Relaxed structures from a DFT study of the aqueous equilibrium [Co(C2H3N3)(H2O)5]²⁺ ⇌ [Co(C2H2N3)(H2O)5]⁺ + H⁺; ligand, in any protonation state: 1,2,4-triazole

They can include metastable forms and fragments. Learned potentials proposed many of the starting structures.

A dissolved species (2 C, 1 Co, 13 H, 3 N and 5 O atoms, charge +2, quartet), relaxed in B3LYP-D4 in a continuum of water:
24
pbc="F F F"
Co -0.234 0.825 0.032
C 1.428 -2.936 -0.497
N 0.552 -3.322 0.469
C -0.142 -2.215 0.819
N 0.294 -1.203 0.099
N 1.286 -1.654 -0.733
H 2.132 -3.606 -0.987
H -0.925 -2.181 1.573
O -1.774 0.329 -1.367
O 1.212 0.939 -1.551
O -0.705 2.903 -0.136
O 1.239 1.368 1.46
O -1.668 0.716 1.593
H 0.439 -4.26 0.857
H -1.473 -0.134 -2.166
H -2.315 1.071 -1.686
H 1.59 0.028 -1.562
H 1.959 1.539 -1.393
H -1.639 3.117 -0.294
H -0.212 3.385 -0.82
H 2.159 1.174 1.216
H 1.234 2.295 1.748
H -1.95 1.571 1.958
H -2.488 0.248 1.366

A dissolved species (2 C, 1 Co, 13 H, 3 N and 5 O atoms, charge +2, quartet), relaxed in B3LYP-D4 in a continuum of water:
24
pbc="F F F"
Co 0.206 0.19 -0.647
C -1.376 -1.464 1.47
N -0.385 -0.561 1.21
C 0.136 -0.289 2.406
N -0.522 -1.001 3.324
N -1.487 -1.754 2.752
H -2.011 -1.901 0.702
H 0.957 0.391 2.625
O 2.276 -0.095 -0.256
O 0.716 1.055 -2.533
O 0.13 -1.719 -1.581
O -1.864 0.456 -1.145
O 0.373 2.138 0.233
H -0.366 -1.018 4.332
H 2.65 0.475 0.436
H 2.87 -0.003 -1.019
H 1.639 1.338 -2.631
H 0.527 0.512 -3.315
H -0.747 -2.135 -1.609
H 0.468 -1.76 -2.49
H -2.376 1.005 -0.53
H -2.035 0.826 -2.026
H 0.655 2.844 -0.371
H -0.431 2.472 0.664

A dissolved species (2 C, 1 Co, 13 H, 3 N and 5 O atoms, charge +2, quartet), relaxed in B3LYP-D4 in a continuum of water:
24
pbc="F F F"
Co 0.11 0.357 -0.649
C -0.988 0.072 2.257
N -0.318 -0.493 1.209
C -0.035 -1.727 1.626
N -0.517 -1.875 2.861
N -1.126 -0.745 3.282
H -1.368 1.092 2.249
H 0.493 -2.502 1.073
O 2.101 -0.42 -0.515
O 0.65 1.258 -2.508
O -0.473 -1.395 -1.708
O -1.827 1.209 -0.942
O 0.598 2.191 0.341
H -0.468 -2.702 3.458
H 2.619 -0.124 0.251
H 2.667 -0.26 -1.287
H -0.03 1.829 -2.901
H 0.911 0.644 -3.213
H -0.44 -1.335 -2.676
H 0.014 -2.204 -1.48
H -2.448 0.648 -1.434
H -2.297 1.463 -0.131
H 0.939 2.894 -0.237
H 1.235 2.125 1.071

A dissolved species (2 C, 1 Co, 11 H, 3 N and 4 O atoms, charge +2, quartet), relaxed in B3LYP-D4 in a continuum of water:
21
pbc="F F F"
Co -0.167 0.796 -0.188
C 0.898 -2.055 0.148
N 0.057 -1.095 0.539
C -0.614 -1.642 1.601
N -0.229 -2.871 1.87
N 0.725 -3.11 0.943
H 1.612 -2.008 -0.672
H -1.384 -1.116 2.162
O 0.618 0.065 -2.089
O -0.999 1.641 1.523
O -1.841 1.279 -1.258
O 1.57 1.865 -0.14
H 1.217 -4.004 0.91
H 0.104 -0.657 -2.486
H 0.678 0.742 -2.783
H -1.314 2.557 1.443
H -0.456 1.618 2.328
H -2.381 2.038 -0.981
H -1.811 1.292 -2.229
H 1.572 2.742 0.279
H 2.143 1.925 -0.922

A dissolved species (2 C, 1 Co, 15 H, 3 N and 6 O atoms, charge +2, quartet), relaxed in B3LYP-D4 in a continuum of water:
27
pbc="F F F"
Co 0.478 -0.356 -0.454
C -2.051 1.623 2.172
N -3.049 1.011 1.481
C -2.449 0.266 0.524
N -1.146 0.419 0.629
N -0.89 1.277 1.67
H -2.213 2.296 3.012
H -2.967 -0.353 -0.204
O 0.573 -2.512 0.199
O -1.157 -1.463 -1.612
O 0.256 0.716 -2.429
O 2.392 -0.868 -1.307
O 1.431 -0.407 1.687
O 1.268 1.842 -0.17
H -4.053 1.094 1.648
H 1.103 -2.483 1.012
H 1.058 -3.096 -0.405
H -1.052 -2.428 -1.612
H -1.205 -1.208 -2.547
H 0.709 1.561 -2.276
H 0.726 0.301 -3.17
H 2.888 -0.116 -1.67
H 3.002 -1.31 -0.694
H 2.355 -0.108 1.684
H 0.938 0.289 2.161
H 0.835 2.139 0.652
H 2.219 1.874 0.017

A dissolved species (2 C, 1 Co, 13 H, 3 N and 5 O atoms, charge +2, quartet), relaxed in B3LYP-D4 in a continuum of water:
24
pbc="F F F"
Co 0.574 -0.631 0.028
C -2.772 1.816 -0.065
N -1.873 2.836 -0.01
C -0.649 2.262 0.029
N -0.797 0.955 -0.002
N -2.137 0.669 -0.061
H -3.851 1.955 -0.105
H 0.293 2.803 0.076
O 0.622 -0.473 2.163
O 1.827 -2.347 0.193
O 2.301 0.609 -0.038
O 0.648 -0.769 -2.089
O -1.174 -1.871 0.084
H 1.779 -2.988 -0.536
H -0.187 -0.994 -2.531
H 1.159 -1.142 2.618
H -1.266 -2.497 -0.652
H 3.118 0.18 -0.34
H -1.906 -1.218 -0.016
H 2.529 1.038 0.802
H 1.313 -1.369 -2.464
H -0.244 -0.492 2.602
H -2.079 3.836 -0.001
H 2.773 -2.166 0.316

A dissolved species (2 C, 1 Co, 13 H, 3 N and 5 O atoms, charge +2, quartet), relaxed in B3LYP-D4 in a continuum of water:
24
pbc="F F F"
Co -0.104 -0.327 -0.785
C 1.057 1.382 2.808
N -0.277 1.421 3.076
C -0.897 0.89 1.998
N 0.017 0.544 1.116
N 1.252 0.854 1.624
H 1.827 1.739 3.489
H -1.973 0.775 1.89
O -0.138 1.546 -1.779
O -0.112 -1.249 -2.714
O 2.04 -0.292 -0.716
O -2.226 -0.371 -0.85
O -0.146 -2.251 0.156
H -2.618 -0.497 -1.73
H 0.764 -1.389 -3.111
H 0.589 -2.436 0.762
H 2.47 0.231 -1.411
H -0.273 1.518 -2.74
H -0.722 1.783 3.92
H -2.64 -1.042 -0.284
H -0.186 -3.013 -0.443
H 2.218 0.18 0.132
H -0.559 -2.11 -2.768
H 0.638 2.114 -1.64

A dissolved species (2 C, 1 Co, 13 H, 3 N and 5 O atoms, charge +2, quartet), relaxed in B3LYP-D4 in a continuum of water:
24
pbc="F F F"
Co -0.207 0.781 0.288
C 1.393 -2.613 -1.471
N 0.554 -3.287 -0.638
C -0.114 -2.347 0.07
N 0.299 -1.159 -0.316
N 1.251 -1.322 -1.289
H 2.07 -3.093 -2.175
H -0.865 -2.554 0.829
O -0.67 2.817 0.713
O -1.643 0.169 1.736
O -1.739 0.813 -1.196
O 1.269 0.778 1.816
O 1.324 1.391 -1.107
H 0.449 -4.299 -0.56
H -1.341 2.973 1.398
H 0.087 3.374 0.961
H -2.427 -0.272 1.373
H -1.987 0.87 2.314
H -2.26 1.63 -1.257
H -1.456 0.613 -2.103
H 1.234 1.509 2.454
H 2.189 0.741 1.51
H 1.579 0.533 -1.52
H 1.013 1.956 -1.832

A dissolved species (2 C, 1 Co, 13 H, 3 N and 5 O atoms, charge +2, quartet), relaxed in B3LYP-D4 in a continuum of water:
24
pbc="F F F"
Co -0.124 0.691 0.054
C -0.66 -2.343 0.512
N 0.043 -1.379 -0.154
C 0.845 -2.061 -0.971
N 0.621 -3.364 -0.791
N -0.332 -3.566 0.147
H -1.415 -2.126 1.265
H 1.568 -1.651 -1.674
O 2.013 0.839 -0.096
O -0.197 2.801 0.376
O -2.247 0.628 0.134
O -0.085 0.435 2.183
O -0.221 1.044 -2.041
H 1.071 -4.149 -1.263
H 2.367 1.737 0.009
H 2.514 0.289 0.529
H -0.045 3.353 -0.409
H -1.014 3.14 0.776
H -2.7 1.487 0.116
H -2.618 0.154 0.895
H 0.683 -0.043 2.535
H -0.141 1.253 2.702
H -0.537 1.922 -2.307
H 0.61 0.909 -2.526

A dissolved species (2 C, 1 Co, 13 H, 3 N and 5 O atoms, charge +2, quartet), relaxed in B3LYP-D4 in a continuum of water:
24
pbc="F F F"
Co -0.06 -0.395 -0.812
C 1.129 1.54 2.642
N -0.187 1.508 2.985
C -0.83 0.886 1.97
N 0.054 0.559 1.052
N 1.294 0.97 1.473
H 1.91 1.978 3.26
H -1.9 0.697 1.932
O -0.125 1.531 -1.743
O -0.072 -1.272 -2.749
O 2.074 -0.254 -0.862
O -2.182 -0.516 -0.645
O -0.047 -2.386 -0.045
H -2.66 0.325 -0.731
H 0.731 -1.13 -3.276
H -0.299 -2.463 0.89
H 2.273 0.203 -0.012
H -0.847 2.113 -1.456
H -0.608 1.877 3.839
H -2.616 -1.125 -1.263
H 0.8 -2.854 -0.123
H 2.559 -1.094 -0.84
H -0.23 -2.23 -2.771
H -0.163 1.53 -2.713

A dissolved species with 12 outer waters (2 C, 1 Co, 37 H, 3 N and 17 O atoms, charge +2, quartet), relaxed in B3LYP-D4 in a continuum of water:
60
pbc="F F F"
Co -0.159 -0.04 0.227
C -1.87 -0.591 2.798
N -0.91 -1.027 1.931
C -0.617 -2.254 2.366
N -1.364 -2.524 3.437
N -2.169 -1.477 3.728
H -2.345 0.385 2.73
H 0.104 -2.943 1.935
O 1.804 -0.637 0.85
O 0.588 1.078 -1.464
O -0.314 -1.828 -0.941
O -2.155 0.49 -0.448
O -0.058 1.781 1.409
H -1.378 -3.393 4.013
H 2.005 -0.187 1.7
H 2.555 -0.371 0.246
H -0.137 1.164 -2.134
H 1.335 0.673 -1.964
H -0.204 -1.704 -1.917
H 0.37 -2.486 -0.662
H -2.703 -0.329 -0.381
H -2.552 1.173 0.147
H 0.314 2.516 0.867
H 0.616 1.641 2.115
O -3.047 -2.099 -0.401
H -3.553 -2.408 -1.167
H -2.104 -2.241 -0.639
O 2.236 1.243 2.812
H 2.567 1.329 3.718
H 2.84 1.771 2.235
O 1.703 -3.315 0.147
H 2.441 -3.546 -0.438
H 1.942 -2.444 0.536
O -2.645 2.934 -4.627
H -2.529 3.823 -4.255
H -3.603 2.849 -4.757
O 1.251 3.435 -0.327
H 1.038 2.698 -0.952
H 1.002 4.262 -0.765
O -0.041 -1.283 -3.592
H -0.352 -1.903 -4.269
H -0.664 -0.516 -3.605
O 3.852 0.142 -0.665
H 3.463 0.151 -1.561
H 3.847 1.069 -0.337
O -1.552 0.93 -3.101
H -2.046 0.834 -2.258
H -1.974 1.658 -3.615
O 3.584 2.532 0.768
H 2.823 3.011 0.358
H 4.29 3.188 0.866
O -1.366 -4.863 4.968
H -1.247 -4.704 5.918
H -2.19 -5.373 4.908
O -2.769 2.439 1.356
H -2.893 3.327 0.988
H -1.811 2.376 1.565
O 2.429 -0.16 -3.114
H 1.64 -0.663 -3.427
H 2.681 0.41 -3.856

A dissolved species with 12 outer waters (2 C, 1 Co, 37 H, 3 N and 17 O atoms, charge +2, quartet), relaxed in B3LYP-D4 in a continuum of water:
60
pbc="F F F"
Co -0.455 -0.317 0.463
C -0.015 -4.28 -0.846
N -0.508 -4.572 0.383
C -0.8 -3.382 0.955
N -0.5 -2.412 0.117
N 0.001 -2.977 -1.027
H 0.31 -5.027 -1.569
H -1.211 -3.259 1.954
O -1.975 -0.06 -1.035
O 1.031 -0.238 -1.071
O -0.35 1.792 0.869
O 0.91 -0.631 2.072
O -1.956 -0.39 2.002
H -0.635 -5.522 0.801
H -1.781 -0.611 -1.834
H -2.076 0.854 -1.394
H 1.145 -1.129 -1.445
H 1.943 0.106 -0.829
H -1.193 2.287 0.716
H 0.36 2.303 0.403
H 1.887 -0.568 1.952
H 0.714 0.021 2.779
H -1.692 0.143 2.768
H -2.805 0.012 1.676
O -0.816 -7.127 1.42
H -1.733 -7.362 1.634
H -0.324 -7.29 2.241
O 0.337 1.671 3.513
H -0.003 1.89 2.611
H -0.346 1.945 4.143
O 0.502 1.984 -2.702
H 0.917 1.95 -3.597
H 0.643 1.102 -2.291
O 3.593 -0.067 2.076
H 4.299 -0.655 2.385
H 3.507 0.654 2.754
O 3.057 1.918 3.84
H 2.074 1.937 3.759
H 3.354 2.794 3.549
O 1.606 3.097 -0.498
H 1.261 2.885 -1.402
H 1.686 4.062 -0.451
O -2.701 3.05 0.331
H -2.848 3.979 0.566
H -2.569 3.023 -0.648
O -4.116 0.697 0.793
H -3.761 1.61 0.698
H -3.801 0.258 -0.019
O 1.638 1.985 -5.203
H 2.607 1.952 -5.173
H 1.387 1.215 -5.739
O 3.331 0.905 -0.464
H 2.918 1.79 -0.372
H 3.527 0.604 0.455
O -2.098 2.44 -2.224
H -2.638 2.477 -3.027
H -1.152 2.356 -2.517
O -1.179 -1.57 -3.164
H -1.845 -2.142 -3.574
H -0.663 -2.161 -2.567

A dissolved species (2 C, 1 Co, 12 H, 3 N and 5 O atoms, charge +1, quartet), relaxed in B3LYP-D4 in a continuum of water:
23
pbc="F F F"
Co 0.335 0.073 -0.61
C -1.352 -0.901 2.998
N -2.484 -0.295 2.569
C -2.138 0.12 1.337
N -0.879 -0.205 1.028
N -0.366 -0.868 2.105
H -1.244 -1.374 3.975
H -2.791 0.662 0.654
O -0.568 -1.618 -1.592
O 1.675 0.185 -2.273
O -0.981 1.318 -1.761
O 1.29 1.804 0.21
O 1.702 -1.206 0.481
H -0.58 -2.432 -1.064
H -0.164 -1.865 -2.439
H 1.313 0.62 -3.062
H 2.524 0.624 -2.102
H -0.771 2.265 -1.714
H -1.918 1.253 -1.511
H 1.968 2.219 -0.346
H 1.708 1.672 1.076
H 1.176 -1.262 1.329
H 2.545 -0.787 0.713

A dissolved species (2 C, 1 Co, 10 H, 3 N and 4 O atoms, charge +1, quartet), relaxed in B3LYP-D4 in a continuum of water:
20
pbc="F F F"
Co -0.971 -0.544 -0.446
C 2.744 0.596 0.942
N 2.522 1.694 0.169
C 1.311 1.519 -0.402
N 0.817 0.367 0.006
N 1.722 -0.219 0.856
H 3.644 0.439 1.535
H 0.834 2.22 -1.083
O -1.24 -1.798 -1.848
O -0.199 -2.158 0.962
O -2.272 -0.221 1.139
O -1.75 1.107 -1.576
H 3.147 2.492 0.043
H 0.69 -1.785 1.161
H -0.033 -2.998 0.506
H -0.978 -2.706 -1.641
H -2.333 -0.933 1.797
H -3.183 0.051 0.944
H -1.855 1.94 -1.088
H -2.617 0.938 -1.979

A dissolved species (2 C, 1 Co, 12 H, 3 N and 5 O atoms, charge +1, quartet), relaxed in B3LYP-D4 in a continuum of water:
23
pbc="F F F"
Co 0.371 0.677 -0.066
C -1.867 -2.734 -0.373
N -1.641 -2.954 0.944
C -0.884 -1.897 1.285
N -0.661 -1.078 0.253
N -1.299 -1.62 -0.826
H -2.453 -3.397 -1.011
H -0.49 -1.707 2.284
O 0.788 1.029 2.007
O -0.172 0.406 -2.139
O 2.299 -0.27 -0.179
O -1.386 1.902 0.157
O 1.463 2.417 -0.652
H 1.682 0.772 2.286
H 0.188 0.597 2.637
H -0.692 -0.439 -2.021
H 0.56 0.196 -2.739
H 2.733 -0.226 -1.047
H 2.28 -1.214 0.049
H -1.807 2.147 -0.682
H -2.088 1.485 0.683
H 0.923 3.207 -0.819
H 2.151 2.704 -0.03

A dissolved species (2 C, 1 Co, 12 H, 3 N and 5 O atoms, charge +1, quartet), relaxed in B3LYP-D4 in a continuum of water:
23
pbc="F F F"
Co 0.371 0.116 -0.588
C -1.362 -0.791 3.009
N -2.432 -0.062 2.611
C -2.058 0.35 1.387
N -0.842 -0.092 1.053
N -0.387 -0.833 2.106
H -1.293 -1.298 3.973
H -2.659 0.974 0.726
O -0.555 -1.581 -1.53
O 1.711 0.144 -2.255
O -0.906 1.367 -1.789
O 1.325 1.869 0.179
O 1.756 -1.104 0.568
H -0.661 -2.364 -0.965
H -0.123 -1.9 -2.339
H 2.638 0.345 -2.048
H 1.465 0.757 -2.966
H -1.008 2.268 -1.44
H -1.812 1.027 -1.87
H 1.986 2.279 -0.401
H 1.762 1.763 1.039
H 1.926 -1.979 0.186
H 1.158 -1.255 1.354

A dissolved species (2 C, 1 Co, 10 H, 3 N and 4 O atoms, charge +1, quartet), relaxed in B3LYP-D4 in a continuum of water:
20
pbc="F F F"
Co 0.08 0.259 0.708
C -0.317 -0.786 -3.195
N -1.475 -1.386 -2.82
C -1.521 -1.13 -1.506
N -0.461 -0.42 -1.094
N 0.321 -0.197 -2.192
H 0.064 -0.782 -4.217
H -2.315 -1.449 -0.831
O 1.741 1.182 -0.423
O 1.516 -0.765 1.752
O -0.317 2.195 1.257
O -1.552 -0.45 1.814
H 2.632 0.876 -0.191
H 1.533 0.776 -1.308
H 2.429 -0.436 1.788
H 1.301 -1.088 2.643
H 0.396 2.85 1.179
H -0.773 2.373 2.096
H -1.705 -1.409 1.784
H -1.577 -0.212 2.756

A dissolved species (2 C, 1 Co, 10 H, 3 N and 4 O atoms, charge +1, quartet), relaxed in B3LYP-D4 in a continuum of water:
20
pbc="F F F"
Co -0.566 0.192 -0.463
C 1.579 -1.662 2.391
N 2.592 -0.793 2.149
C 2.088 -0.024 1.175
N 0.844 -0.39 0.835
N 0.513 -1.457 1.627
H 1.622 -2.457 3.137
H 2.608 0.807 0.699
O -0.533 -0.487 -2.395
O 0.763 1.749 -1.251
O -1.81 -1.32 0.327
O -1.867 1.723 -0.071
H -1.285 -1 -2.733
H -0.248 0.1 -3.114
H 0.325 2.387 -1.838
H 1.197 2.291 -0.572
H -1.146 -1.724 0.954
H -2.084 -2.023 -0.283
H -1.776 2.563 -0.549
H -2.817 1.525 -0.026

A dissolved species (2 C, 1 Co, 12 H, 3 N and 5 O atoms, charge +1, quartet), relaxed in B3LYP-D4 in a continuum of water:
23
pbc="F F F"
Co -0.308 0.465 0.517
C 0.964 -1.461 -2.941
N 1.801 -2.209 -2.222
C 1.607 -1.778 -0.951
N 0.701 -0.813 -0.866
N 0.301 -0.621 -2.138
H 0.815 -1.498 -4.019
H 2.127 -2.167 -0.077
O -1.71 -1.182 0.931
O -1.358 1.141 -1.009
O 1.21 2.025 0.476
O 0.848 -0.354 2.143
O -1.291 1.74 2.004
H 0.937 0.2 2.935
H -1.461 -2.006 0.481
H -1.529 1.285 2.829
H 0.909 2.85 0.89
H -1.439 2.105 -1.027
H -0.423 0.108 -2.276
H 0.553 -1.22 2.465
H -2.128 2.099 1.668
H -2.603 -0.984 0.608
H 1.477 2.275 -0.423

A dissolved species (2 C, 1 Co, 8 H, 3 N and 3 O atoms, charge +1, quartet), relaxed in B3LYP-D4 in a continuum of water:
17
pbc="F F F"
Co 0.533 0.523 0.983
C 0.131 -0.893 -1.675
N -0.249 -0.73 -0.406
C -1.276 -1.619 -0.24
N -1.538 -2.306 -1.332
N -0.639 -1.832 -2.223
H 0.927 -0.362 -2.195
H -1.819 -1.744 0.695
O 1.2 2.095 -0.161
O -1.166 1.245 1.924
O 1.609 -0.046 2.409
H -0.605 -2.188 -3.179
H 1.574 2.859 0.31
H 1.829 1.888 -0.873
H -1.941 1.396 1.357
H -1.066 2.054 2.452
H 2.496 -0.342 2.156

A dissolved species (2 C, 1 Co, 12 H, 3 N and 5 O atoms, charge +1, quartet), relaxed in B3LYP-D4 in a continuum of water:
23
pbc="F F F"
Co 0.009 -0.74 -0.649
C -0.071 2.253 2.28
N -1.18 1.605 2.727
C -1.36 0.547 1.9
N -0.408 0.553 0.993
N 0.408 1.629 1.23
H 0.338 3.151 2.738
H -2.166 -0.179 1.985
O 1.374 -2.075 0.431
O -1.575 -1.849 -0.466
O 0.766 -1.754 -2.444
O -1.023 0.748 -1.96
O 1.809 0.551 -0.831
H -1.388 -2.781 -0.646
H -0.558 0.921 -2.795
H 2.206 -1.631 0.663
H 1.873 1.021 -1.676
H 0.287 -1.532 -3.258
H 1.603 1.241 -0.156
H 1.698 -1.566 -2.641
H -1.889 0.401 -2.228
H 1.009 -2.377 1.279
H -1.761 1.863 3.526

A dissolved species (2 C, 1 Co, 12 H, 3 N and 5 O atoms, charge +1, quartet), relaxed in B3LYP-D4 in a continuum of water:
23
pbc="F F F"
Co -0.123 -0.209 -0.736
C 1.015 1.307 2.888
N -0.091 0.744 3.428
C -0.66 0.151 2.364
N 0.043 0.337 1.243
N 1.133 1.089 1.581
H 1.747 1.883 3.455
H -1.589 -0.419 2.388
O -1.016 1.671 -1.289
O 1.814 0.717 -0.97
O -2.1 -1.014 -0.54
O -0.044 -0.739 -2.804
O 0.596 -2.214 -0.436
H -1.375 2.166 -0.534
H -0.406 2.285 -1.728
H 2.548 0.109 -1.149
H 1.921 1.017 -0.023
H -2.134 -1.98 -0.453
H -2.621 -0.67 0.204
H -0.099 0.005 -3.425
H -0.723 -1.369 -3.095
H 1.441 -2.422 -0.867
H 0.721 -2.444 0.499

A dissolved species (2 C, 1 Co, 10 H, 3 N and 4 O atoms, charge +1, quartet), relaxed in B3LYP-D4 in a continuum of water:
20
pbc="F F F"
Co -1.006 0.074 0.651
C 2.653 0.516 -1.207
N 1.935 0.259 -2.335
C 0.658 0.075 -1.939
N 0.6 0.212 -0.629
N 1.86 0.492 -0.165
H 3.724 0.71 -1.197
H -0.176 -0.148 -2.602
O -0.906 -1.786 1.566
O -2.397 -0.603 -0.839
O 0.559 0.55 2.236
O -2.098 1.528 1.195
H 2.29 0.215 -3.292
H -1.719 -2.31 1.655
H -0.469 -1.808 2.433
H -2.211 -1.475 -1.222
H -3.315 -0.655 -0.527
H 0.409 1.412 2.655
H 1.343 0.673 1.654
H -1.735 2.071 1.908

A dissolved species (2 C, 1 Co, 8 H, 3 N and 3 O atoms, charge +1, quartet), relaxed in B3LYP-D4 in a continuum of water:
17
pbc="F F F"
Co -0.105 -1.156 0.412
C -0.849 1.632 -0.522
N -0.011 0.853 0.167
C 0.908 1.721 0.693
N 0.675 2.974 0.363
N -0.437 2.894 -0.402
H -1.721 1.316 -1.091
H 1.743 1.408 1.317
O -0.789 -1.786 -1.421
O 1.901 -1.685 0.445
O -0.798 -1.992 1.94
H -0.857 -2.744 -1.566
H 2.108 -2.627 0.323
H -1.759 -1.918 2.043
H -0.858 3.73 -0.81
H -1.634 -1.411 -1.72
H 2.484 -1.209 -0.171

A dissolved species (2 C, 1 Co, 12 H, 3 N and 5 O atoms, charge +1, quartet), relaxed in B3LYP-D4 in a continuum of water:
23
pbc="F F F"
Co -0.148 -0.119 0.752
C -0.425 -0.356 -2.395
N 0.106 0.191 -3.502
C 0.999 1.071 -2.99
N 1.026 1.081 -1.661
N 0.101 0.152 -1.276
H -1.198 -1.124 -2.386
H 1.64 1.714 -3.596
O -1.507 1.542 0.924
O 1.481 1.283 0.956
O -1.854 -1.404 0.562
O 1.04 -1.909 0.852
O -0.16 -0.301 2.882
H -1.949 1.767 0.089
H -1.087 2.367 1.218
H 1.623 1.449 -0.019
H 2.311 0.912 1.295
H -1.649 -2.351 0.619
H -2.363 -1.3 -0.258
H 1.864 -1.829 1.36
H 1.307 -2.246 -0.018
H -0.651 -1.062 3.233
H -0.507 0.47 3.36

A dissolved species with 12 outer waters (2 C, 1 Co, 36 H, 3 N and 17 O atoms, charge +1, quartet), relaxed in B3LYP-D4 in a continuum of water:
59
pbc="F F F"
Co -0.463 0.007 -0.306
C -2.183 -1.412 3.173
N -2.774 -0.201 3.272
C -2.384 0.414 2.138
N -1.608 -0.365 1.387
N -1.474 -1.551 2.057
H -2.276 -2.202 3.919
H -2.661 1.428 1.855
O -1.44 -1.56 -1.433
O 0.995 0.224 -1.895
O -1.715 1.469 -1.304
O 0.359 1.707 0.726
O 0.892 -1.462 0.552
H -1.538 -2.39 -0.894
H -0.907 -1.81 -2.225
H 1.908 0.275 -1.509
H 0.861 1.086 -2.354
H -1.981 2.188 -0.682
H -2.54 1.045 -1.65
H 1.069 2.214 0.265
H 0.671 1.524 1.651
H 1.213 -2.156 -0.096
H 0.32 -1.907 1.21
O 0.247 2.707 -2.766
H -0.614 2.406 -2.391
H 0.077 2.98 -3.68
O 1.231 1.127 3.218
H 0.596 0.524 3.634
H 1.958 0.549 2.888
O 3.033 -0.351 1.772
H 2.292 -0.874 1.372
H 3.668 -1 2.111
O 0.432 -1.995 -3.352
H 0.399 -1.965 -4.32
H 0.764 -1.118 -3.046
O -1.809 3.426 0.606
H -0.97 2.946 0.797
H -1.533 4.28 0.238
O 2.152 3.128 -0.81
H 2.379 4.043 -0.588
H 1.54 3.173 -1.58
O -1.709 -3.657 0.248
H -1.571 -3.033 1.008
H -0.926 -4.228 0.243
O 4.267 -1.837 -1.704
H 4.542 -1.87 -2.632
H 4.054 -0.895 -1.533
O 3.456 0.674 -0.772
H 3.216 1.626 -0.786
H 3.395 0.398 0.172
O 1.88 -3.163 -1.239
H 2.759 -2.744 -1.408
H 1.369 -2.963 -2.05
O -4.484 0.741 5.213
H -3.841 0.408 4.522
H -3.936 1.216 5.854
O -3.719 -0.169 -2.1
H -3.925 -0.218 -3.045
H -3.011 -0.839 -1.951
